Relaxed structures from a DFT study of H on N's site at the threading edge (a-type) dislocation in GaN (P63mc)

They can include metastable forms and reference structures, such as a clean host or a free molecule. Learned potentials proposed many of the starting structures, and made any amorphous part.

The defect in the dipole's cell (Ga340HN339, charge -2), relaxed in r2SCAN:
680
Lattice="27.1054 0 -0.0001 1.511 27.6512 -0.0001 0 0 10.3674" pbc="T T T"
Ga 17.976 9.814 0
Ga 21.071 9.786 0.003
Ga 14.911 9.939 -0.001
Ga 24.157 9.865 0.005
Ga 27.191 10.045 0.005
Ga 11.895 10.121 -0.001
Ga 3.01 10.371 0
Ga 19.518 12.569 0.001
Ga 22.565 12.6 0.006
Ga 25.587 12.766 0.008
Ga 1.443 13.053 0.005
Ga 10.524 13.114 0
Ga 4.45 13.259 0.004
Ga 7.513 13.278 0.002
Ga 24.03 15.467 0.014
Ga 26.986 15.763 0.01
Ga 2.898 15.968 0.008
Ga 5.968 16.05 0.005
Ga 9.042 16.008 0.003
Ga 22.466 18.092 0.041
Ga 25.366 18.48 0.015
Ga 1.294 18.683 0.011
Ga 10.609 18.743 0.001
Ga 4.386 18.794 0.007
Ga 7.504 18.813 0.004
Ga 23.503 21.18 0.037
Ga 26.613 21.352 0.011
Ga 2.697 21.497 0.005
Ga 9.109 21.544 -0.001
Ga 5.904 21.562 0.002
Ga 21.049 23.633 0.007
Ga 24.585 23.937 0.009
Ga 27.976 24.118 0.003
Ga 4.211 24.253 0
Ga 26.152 26.674 0.001
Ga 2.452 26.853 -0.001
N 17.978 9.823 1.945
N 21.075 9.792 1.947
N 24.165 9.871 1.949
N 14.907 9.954 1.946
N 11.878 10.14 1.944
N 27.207 10.059 1.948
N 3.034 10.376 1.928
N 8.942 10.412 1.926
N 5.987 10.646 1.904
N 19.524 12.575 1.937
N 22.568 12.601 1.941
N 16.5 12.707 1.939
N 25.579 12.781 1.948
N 13.505 12.908 1.942
N 1.434 13.066 1.944
N 10.53 13.128 1.939
N 4.436 13.289 1.935
N 7.525 13.308 1.933
N 21.031 15.317 1.917
N 18.04 15.436 1.928
N 24.024 15.481 1.946
N 15.072 15.675 1.937
N 12.08 15.871 1.941
N 2.887 15.986 1.947
N 9.053 16.025 1.942
N 5.968 16.063 1.944
N 19.57 18.129 1.886
N 22.492 18.129 1.943
N 16.67 18.428 1.923
N 13.668 18.612 1.938
N 7.507 18.817 1.948
N 10.613 18.751 1.944
N 18.559 21.119 1.892
N 15.462 21.292 1.945
N 12.298 21.444 1.948
N 19.524 1.524 1.96
N 16.199 1.579 1.96
N 22.858 1.573 1.962
N 12.826 1.74 1.959
N 26.253 1.732 1.962
N 2.562 1.916 1.964
N 9.428 1.924 1.962
N 5.999 2.091 1.97
N 17.886 4.278 1.957
N 21.164 4.267 1.958
N 24.469 4.341 1.959
N 14.595 4.369 1.957
N 0.727 4.503 1.962
N 11.252 4.532 1.96
N 4.166 4.712 1.969
N 7.826 4.726 1.969
N 19.525 7.016 1.953
N 22.73 7.039 1.955
N 16.327 7.076 1.953
N 13.126 7.21 1.954
N 25.95 7.153 1.956
N 2.089 7.366 1.954
N 9.897 7.41 1.952
N 5.211 7.796 1.954
N 6.78 7.805 1.954
N 26.976 15.781 1.951
N 25.374 18.497 1.954
N 1.295 18.693 1.952
N 4.387 18.798 1.95
N 23.522 21.179 1.971
N 26.617 21.344 1.965
N 2.7 21.486 1.958
N 9.108 21.536 1.952
N 5.905 21.552 1.955
N 21.041 23.609 1.981
N 17.505 23.862 1.956
N 24.586 23.903 1.973
N 14.127 24.057 1.953
N 27.977 24.088 1.963
N 4.21 24.228 1.96
N 10.804 24.21 1.955
N 7.51 24.271 1.958
N 19.354 26.443 1.965
N 22.72 26.448 1.968
N 15.945 26.623 1.958
N 26.152 26.64 1.964
N 2.452 26.82 1.962
N 12.556 26.811 1.958
N 5.836 26.973 1.963
N 9.183 26.97 1.962
Ga 19.915 19.948 2.48
Ga 22.163 19.971 2.487
Ga 17.855 0.656 2.586
Ga 21.194 0.66 2.588
Ga 14.479 0.814 2.586
Ga 24.589 0.826 2.591
Ga 0.892 1.007 2.592
Ga 11.09 1 2.588
Ga 4.312 1.177 2.588
Ga 7.684 1.175 2.586
Ga 16.223 3.427 2.587
Ga 19.522 3.371 2.589
Ga 22.829 3.419 2.589
Ga 12.889 3.58 2.587
Ga 26.184 3.568 2.591
Ga 2.482 3.754 2.594
Ga 9.505 3.765 2.592
Ga 5.998 3.968 2.594
Ga 17.911 6.118 2.59
Ga 21.134 6.106 2.591
Ga 14.691 6.21 2.589
Ga 24.37 6.178 2.592
Ga 0.524 6.334 2.591
Ga 11.454 6.369 2.588
Ga 3.815 6.528 2.593
Ga 8.179 6.546 2.592
Ga 16.404 8.915 2.593
Ga 19.519 8.851 2.594
Ga 22.646 8.874 2.596
Ga 25.751 8.985 2.598
Ga 13.326 9.05 2.594
Ga 1.696 9.186 2.6
Ga 10.292 9.237 2.596
Ga 4.609 9.548 2.593
Ga 7.378 9.563 2.591
Ga 21.054 11.619 2.595
Ga 17.979 11.654 2.592
Ga 24.124 11.701 2.598
Ga 14.944 11.795 2.592
Ga 27.148 11.897 2.599
Ga 11.943 11.988 2.592
Ga 3.005 12.193 2.597
Ga 8.971 12.232 2.593
Ga 5.986 12.4 2.596
Ga 19.509 14.392 2.587
Ga 22.565 14.417 2.594
Ga 16.494 14.54 2.586
Ga 25.581 14.61 2.602
Ga 13.516 14.756 2.588
Ga 1.439 14.895 2.6
Ga 10.524 14.96 2.592
Ga 4.446 15.093 2.6
Ga 7.504 15.112 2.597
Ga 21.023 17.111 2.573
Ga 18.053 17.262 2.562
Ga 24.022 17.298 2.613
Ga 15.114 17.522 2.582
Ga 26.947 17.618 2.603
Ga 12.103 17.71 2.589
Ga 2.868 17.81 2.601
Ga 9.046 17.85 2.594
Ga 5.953 17.886 2.597
Ga 16.959 20.253 2.569
Ga 25.124 20.314 2.623
Ga 13.837 20.447 2.581
Ga 1.145 20.52 2.601
Ga 4.32 20.629 2.595
Ga 7.505 20.649 2.592
Ga 10.681 20.585 2.587
Ga 19.149 22.883 2.558
Ga 22.932 22.937 2.602
Ga 15.752 23.113 2.575
Ga 26.341 23.164 2.592
Ga 2.577 23.318 2.591
Ga 12.427 23.278 2.582
Ga 5.871 23.389 2.59
Ga 9.144 23.374 2.587
Ga 21.035 25.521 2.583
Ga 17.603 25.698 2.581
Ga 24.484 25.734 2.594
Ga 14.207 25.892 2.584
Ga 27.896 25.92 2.592
Ga 4.175 26.07 2.59
Ga 7.51 26.117 2.587
Ga 10.838 26.054 2.585
N 16.224 3.447 4.549
N 12.897 3.597 4.549
N 17.916 6.125 4.544
N 21.128 6.115 4.545
N 14.715 6.213 4.542
N 24.345 6.186 4.545
N 0.443 6.33 4.542
N 11.539 6.361 4.539
N 3.558 6.494 4.522
N 8.439 6.511 4.521
N 19.517 8.847 4.539
N 16.406 8.906 4.537
N 22.64 8.87 4.54
N 13.343 9.038 4.536
N 25.735 8.976 4.539
N 1.657 9.171 4.535
N 10.333 9.219 4.533
N 4.536 9.538 4.505
N 7.451 9.552 4.504
N 17.969 11.636 4.532
N 21.054 11.604 4.535
N 24.133 11.684 4.538
N 14.937 11.779 4.533
N 27.152 11.885 4.54
N 11.939 11.97 4.535
N 3 12.191 4.529
N 8.976 12.227 4.526
N 5.986 12.366 4.516
N 19.5 14.359 4.52
N 22.58 14.385 4.528
N 16.489 14.525 4.524
N 25.586 14.602 4.54
N 13.509 14.737 4.532
N 1.443 14.886 4.539
N 10.516 14.948 4.533
N 4.451 15.076 4.534
N 7.496 15.095 4.531
N 21.035 17.029 4.496
N 18.078 17.248 4.497
N 23.988 17.298 4.54
N 15.132 17.506 4.527
N 26.925 17.608 4.546
N 12.107 17.697 4.535
N 2.86 17.799 4.543
N 9.042 17.838 4.538
N 5.948 17.877 4.54
N 20.245 19.865 4.533
N 21.815 19.88 4.536
N 17.112 20.238 4.529
N 13.886 20.438 4.539
N 4.302 20.627 4.549
N 7.502 20.647 4.546
N 10.693 20.58 4.543
N 19.198 22.917 4.543
N 15.773 23.12 4.544
N 12.433 23.286 4.546
N 9.143 23.382 4.548
N 14.208 25.913 4.549
N 17.851 0.684 4.554
N 21.199 0.689 4.556
N 14.478 0.84 4.55
N 24.588 0.853 4.554
N 0.889 1.034 4.555
N 11.091 1.025 4.552
N 4.314 1.209 4.558
N 7.68 1.205 4.557
N 19.522 3.39 4.55
N 22.828 3.441 4.551
N 26.174 3.589 4.551
N 2.466 3.771 4.558
N 9.521 3.779 4.556
N 5.998 4.031 4.57
N 24.954 20.302 4.573
N 28.195 20.515 4.556
N 22.877 22.951 4.573
N 26.316 23.17 4.559
N 2.567 23.328 4.554
N 5.868 23.398 4.55
N 21.036 25.56 4.562
N 17.605 25.724 4.55
N 24.477 25.752 4.56
N 27.892 25.942 4.556
N 4.175 26.093 4.555
N 7.508 26.134 4.552
N 10.835 26.075 4.551
Ga 4.883 7.711 5.089
Ga 7.11 7.723 5.087
Ga 19.523 1.542 5.179
Ga 16.195 1.6 5.177
Ga 22.859 1.597 5.18
Ga 12.828 1.76 5.178
Ga 26.249 1.756 5.181
Ga 2.557 1.938 5.181
Ga 9.432 1.943 5.178
Ga 5.998 2.124 5.177
Ga 17.886 4.285 5.179
Ga 21.162 4.276 5.18
Ga 14.599 4.377 5.176
Ga 24.462 4.353 5.179
Ga 0.708 4.51 5.177
Ga 11.271 4.536 5.174
Ga 4.121 4.732 5.182
Ga 7.871 4.745 5.181
Ga 19.523 7.013 5.181
Ga 22.717 7.038 5.182
Ga 16.337 7.072 5.179
Ga 25.906 7.149 5.181
Ga 13.171 7.203 5.177
Ga 1.943 7.352 5.181
Ga 10.045 7.393 5.178
Ga 17.974 9.81 5.184
Ga 21.072 9.78 5.186
Ga 14.911 9.94 5.183
Ga 24.16 9.858 5.189
Ga 27.19 10.047 5.189
Ga 11.896 10.123 5.183
Ga 3.01 10.372 5.183
Ga 8.969 10.408 5.18
Ga 5.989 10.569 5.171
Ga 19.516 12.554 5.185
Ga 22.574 12.58 5.191
Ga 16.494 12.694 5.181
Ga 25.584 12.771 5.191
Ga 13.498 12.889 5.181
Ga 1.441 13.056 5.189
Ga 10.524 13.116 5.184
Ga 4.45 13.261 5.188
Ga 7.513 13.28 5.186
Ga 21.031 15.276 5.189
Ga 18.046 15.43 5.173
Ga 24.014 15.476 5.194
Ga 15.07 15.658 5.177
Ga 26.98 15.769 5.194
Ga 12.074 15.856 5.183
Ga 2.895 15.971 5.192
Ga 9.043 16.009 5.187
Ga 5.967 16.051 5.189
Ga 19.635 18.106 5.165
Ga 22.409 18.132 5.194
Ga 16.718 18.41 5.17
Ga 25.334 18.48 5.208
Ga 13.689 18.6 5.179
Ga 1.276 18.683 5.196
Ga 10.616 18.743 5.184
Ga 4.38 18.794 5.191
Ga 7.505 18.813 5.188
Ga 18.827 21.104 5.166
Ga 23.213 21.133 5.207
Ga 15.556 21.284 5.164
Ga 26.52 21.341 5.19
Ga 12.328 21.446 5.177
Ga 2.667 21.492 5.188
Ga 9.114 21.542 5.182
Ga 5.897 21.56 5.185
Ga 21.034 23.681 5.187
Ga 17.525 23.88 5.177
Ga 24.559 23.913 5.191
Ga 14.139 24.073 5.176
Ga 27.961 24.106 5.186
Ga 4.205 24.248 5.183
Ga 10.807 24.228 5.178
Ga 7.509 24.288 5.181
Ga 19.349 26.475 5.177
Ga 22.721 26.482 5.181
Ga 15.946 26.649 5.178
Ga 26.146 26.666 5.185
Ga 2.449 26.847 5.183
Ga 12.557 26.835 5.178
Ga 5.839 26.999 5.18
Ga 9.179 26.994 5.178
N 19.523 1.523 7.144
N 16.199 1.579 7.144
N 22.858 1.572 7.146
N 12.826 1.739 7.143
N 26.252 1.731 7.145
N 2.562 1.916 7.147
N 9.428 1.924 7.146
N 17.886 4.277 7.141
N 21.164 4.266 7.142
N 24.469 4.34 7.143
N 14.595 4.368 7.141
N 0.726 4.502 7.146
N 11.252 4.532 7.144
N 19.525 7.015 7.137
N 22.73 7.039 7.138
N 16.327 7.075 7.137
N 13.126 7.21 7.137
N 25.95 7.153 7.14
N 2.089 7.366 7.137
N 9.897 7.41 7.136
N 5.211 7.796 7.137
N 6.78 7.805 7.137
N 17.977 9.822 7.13
N 21.075 9.791 7.131
N 24.165 9.872 7.133
N 14.907 9.953 7.13
N 11.878 10.139 7.128
N 27.206 10.06 7.131
N 3.033 10.376 7.112
N 8.942 10.412 7.11
N 5.987 10.647 7.088
N 19.523 12.573 7.121
N 22.567 12.601 7.127
N 16.499 12.704 7.122
N 25.577 12.784 7.13
N 13.504 12.907 7.126
N 1.433 13.067 7.128
N 10.529 13.128 7.122
N 4.436 13.29 7.119
N 7.524 13.308 7.117
N 21.029 15.314 7.115
N 18.036 15.429 7.106
N 24.016 15.485 7.125
N 15.071 15.673 7.12
N 26.973 15.783 7.134
N 12.079 15.871 7.124
N 2.885 15.986 7.13
N 9.052 16.025 7.126
N 5.967 16.063 7.128
N 19.549 18.109 7.082
N 22.467 18.153 7.112
N 16.666 18.422 7.104
N 25.365 18.495 7.142
N 13.665 18.613 7.12
N 1.288 18.692 7.136
N 4.384 18.798 7.134
N 7.506 18.817 7.131
N 10.611 18.752 7.127
N 18.565 21.117 7.097
N 23.428 21.144 7.139
N 15.458 21.296 7.11
N 26.596 21.345 7.134
N 12.296 21.445 7.127
N 2.692 21.485 7.138
N 9.107 21.536 7.134
N 5.902 21.551 7.137
N 17.508 23.858 7.145
N 14.127 24.057 7.136
N 27.974 24.085 7.146
N 4.208 24.227 7.143
N 10.804 24.21 7.139
N 7.509 24.271 7.141
N 19.354 26.442 7.149
N 15.946 26.622 7.144
N 26.15 26.636 7.148
N 2.451 26.819 7.145
N 12.556 26.811 7.141
N 5.836 26.972 7.147
N 9.183 26.969 7.145
N 5.998 2.09 7.153
N 4.165 4.712 7.153
N 7.826 4.726 7.153
N 21.034 23.605 7.166
N 24.578 23.889 7.155
N 22.718 26.445 7.153
Ga 19.856 19.906 7.731
Ga 17.854 0.654 7.771
Ga 21.194 0.658 7.772
Ga 14.48 0.813 7.771
Ga 24.588 0.824 7.774
Ga 0.892 1.006 7.775
Ga 11.09 1 7.771
Ga 4.311 1.177 7.771
Ga 7.684 1.175 7.77
Ga 16.223 3.427 7.771
Ga 19.522 3.37 7.773
Ga 22.829 3.418 7.773
Ga 12.889 3.579 7.771
Ga 26.183 3.567 7.774
Ga 2.482 3.754 7.778
Ga 9.505 3.765 7.775
Ga 5.998 3.968 7.778
Ga 17.911 6.118 7.774
Ga 21.134 6.105 7.775
Ga 14.691 6.209 7.773
Ga 24.37 6.178 7.776
Ga 0.524 6.334 7.775
Ga 11.455 6.369 7.772
Ga 3.815 6.528 7.776
Ga 8.179 6.546 7.775
Ga 16.404 8.914 7.777
Ga 19.519 8.851 7.778
Ga 22.646 8.874 7.78
Ga 13.325 9.05 7.777
Ga 25.751 8.986 7.783
Ga 1.696 9.186 7.783
Ga 10.292 9.237 7.779
Ga 4.609 9.549 7.776
Ga 7.377 9.563 7.775
Ga 21.053 11.619 7.78
Ga 17.978 11.652 7.777
Ga 24.124 11.701 7.784
Ga 14.943 11.794 7.775
Ga 27.146 11.899 7.782
Ga 11.943 11.988 7.775
Ga 3.005 12.194 7.781
Ga 8.97 12.232 7.777
Ga 5.986 12.4 7.779
Ga 19.503 14.389 7.774
Ga 22.566 14.417 7.784
Ga 16.491 14.536 7.771
Ga 25.576 14.614 7.783
Ga 13.514 14.754 7.772
Ga 1.436 14.896 7.783
Ga 10.523 14.96 7.776
Ga 4.445 15.093 7.783
Ga 7.503 15.112 7.781
Ga 21.019 17.112 7.768
Ga 18.03 17.244 7.765
Ga 24.002 17.304 7.784
Ga 15.106 17.519 7.764
Ga 26.941 17.619 7.789
Ga 12.1 17.711 7.772
Ga 2.865 17.81 7.784
Ga 9.045 17.85 7.777
Ga 5.951 17.886 7.78
Ga 22.135 19.937 7.823
Ga 16.926 20.247 7.75
Ga 25.1 20.321 7.775
Ga 13.831 20.449 7.762
Ga 1.134 20.521 7.776
Ga 4.316 20.629 7.776
Ga 7.503 20.649 7.774
Ga 10.679 20.586 7.769
Ga 19.151 22.878 7.781
Ga 22.927 22.926 7.791
Ga 15.749 23.112 7.76
Ga 26.34 23.163 7.777
Ga 2.576 23.317 7.774
Ga 12.425 23.279 7.765
Ga 5.87 23.389 7.773
Ga 9.143 23.374 7.77
Ga 21.033 25.515 7.771
Ga 17.604 25.694 7.77
Ga 24.481 25.726 7.772
Ga 14.207 25.891 7.768
Ga 27.896 25.918 7.774
Ga 4.174 26.07 7.772
Ga 7.509 26.117 7.771
Ga 10.838 26.054 7.769
N 17.851 0.672 9.739
N 21.196 0.683 9.74
N 14.482 0.831 9.735
N 24.59 0.858 9.737
N 0.89 1.038 9.738
N 11.092 1.026 9.736
N 4.315 1.211 9.742
N 7.68 1.207 9.741
N 16.225 3.443 9.733
N 19.521 3.388 9.734
N 22.827 3.44 9.734
N 12.899 3.595 9.733
N 26.174 3.591 9.735
N 2.466 3.772 9.741
N 9.521 3.779 9.74
N 17.916 6.125 9.728
N 21.127 6.115 9.729
N 14.717 6.213 9.726
N 24.344 6.187 9.728
N 0.442 6.331 9.725
N 11.539 6.36 9.723
N 3.558 6.495 9.706
N 8.44 6.511 9.704
N 19.518 8.85 9.723
N 16.408 8.908 9.721
N 22.639 8.873 9.724
N 13.343 9.037 9.72
N 25.732 8.979 9.723
N 1.657 9.17 9.718
N 10.333 9.217 9.716
N 4.537 9.537 9.688
N 7.452 9.551 9.688
N 17.972 11.642 9.716
N 21.053 11.613 9.719
N 24.125 11.695 9.723
N 14.937 11.778 9.717
N 27.154 11.882 9.722
N 11.938 11.967 9.718
N 3.002 12.189 9.712
N 8.975 12.226 9.709
N 5.987 12.365 9.699
N 19.499 14.379 9.705
N 22.562 14.419 9.717
N 16.486 14.523 9.71
N 25.593 14.592 9.722
N 13.502 14.73 9.716
N 1.448 14.882 9.722
N 10.513 14.946 9.716
N 4.454 15.074 9.717
N 7.496 15.093 9.715
N 20.988 17.14 9.691
N 18.045 17.244 9.69
N 24.024 17.276 9.714
N 15.097 17.49 9.707
N 26.949 17.599 9.73
N 12.093 17.693 9.718
N 2.872 17.795 9.726
N 9.038 17.836 9.721
N 5.951 17.875 9.723
N 16.952 20.225 9.698
N 25.126 20.311 9.729
N 13.839 20.438 9.72
N 1.147 20.515 9.732
N 4.32 20.627 9.73
N 7.502 20.647 9.728
N 10.678 20.58 9.725
N 19.202 22.799 9.745
N 15.757 23.117 9.729
N 26.342 23.179 9.746
N 2.578 23.333 9.738
N 12.426 23.288 9.73
N 5.871 23.4 9.734
N 9.142 23.383 9.731
N 21.036 25.528 9.749
N 17.614 25.691 9.738
N 24.487 25.765 9.739
N 14.207 25.914 9.732
N 27.898 25.95 9.738
N 4.178 26.096 9.738
N 7.509 26.136 9.735
N 10.834 26.077 9.735
N 5.998 4.032 9.753
N 22.288 19.882 9.776
N 22.933 22.948 9.761
H 21.35 20.166 10.06
Ga 4.884 7.711 10.272
Ga 7.11 7.722 10.271
Ga 19.552 18.275 10.312
Ga 16.668 18.4 10.35
Ga 18.74 20.896 10.296
Ga 19.522 1.537 10.362
Ga 16.197 1.595 10.361
Ga 22.858 1.595 10.364
Ga 12.83 1.756 10.361
Ga 26.25 1.759 10.365
Ga 2.558 1.94 10.364
Ga 9.433 1.944 10.362
Ga 5.999 2.125 10.361
Ga 17.886 4.284 10.362
Ga 21.161 4.276 10.363
Ga 14.601 4.375 10.36
Ga 24.461 4.353 10.362
Ga 0.707 4.511 10.36
Ga 11.272 4.535 10.357
Ga 4.121 4.733 10.365
Ga 7.871 4.745 10.365
Ga 19.523 7.015 10.365
Ga 22.716 7.04 10.366
Ga 16.338 7.072 10.363
Ga 13.171 7.201 10.361
Ga 25.904 7.15 10.365
Ga 1.943 7.351 10.365
Ga 10.046 7.392 10.362
Ga 8.969 10.406 10.364
Ga 5.989 10.568 10.354
Ga 16.493 12.694 10.365
Ga 13.496 12.886 10.365
Ga 21.009 15.34 10.363
Ga 18.039 15.44 10.363
Ga 15.061 15.651 10.361
Ga 12.07 15.854 10.366
Ga 13.669 18.599 10.363
Ga 15.492 21.289 10.359
Ga 12.305 21.449 10.362
Ga 17.532 23.831 10.36
Ga 14.134 24.076 10.359
Ga 10.804 24.231 10.362
Ga 7.51 24.291 10.365
Ga 19.352 26.458 10.361
Ga 22.721 26.473 10.364
Ga 15.952 26.636 10.361
Ga 12.557 26.837 10.362
Ga 5.84 27.001 10.364
Ga 9.179 26.996 10.362
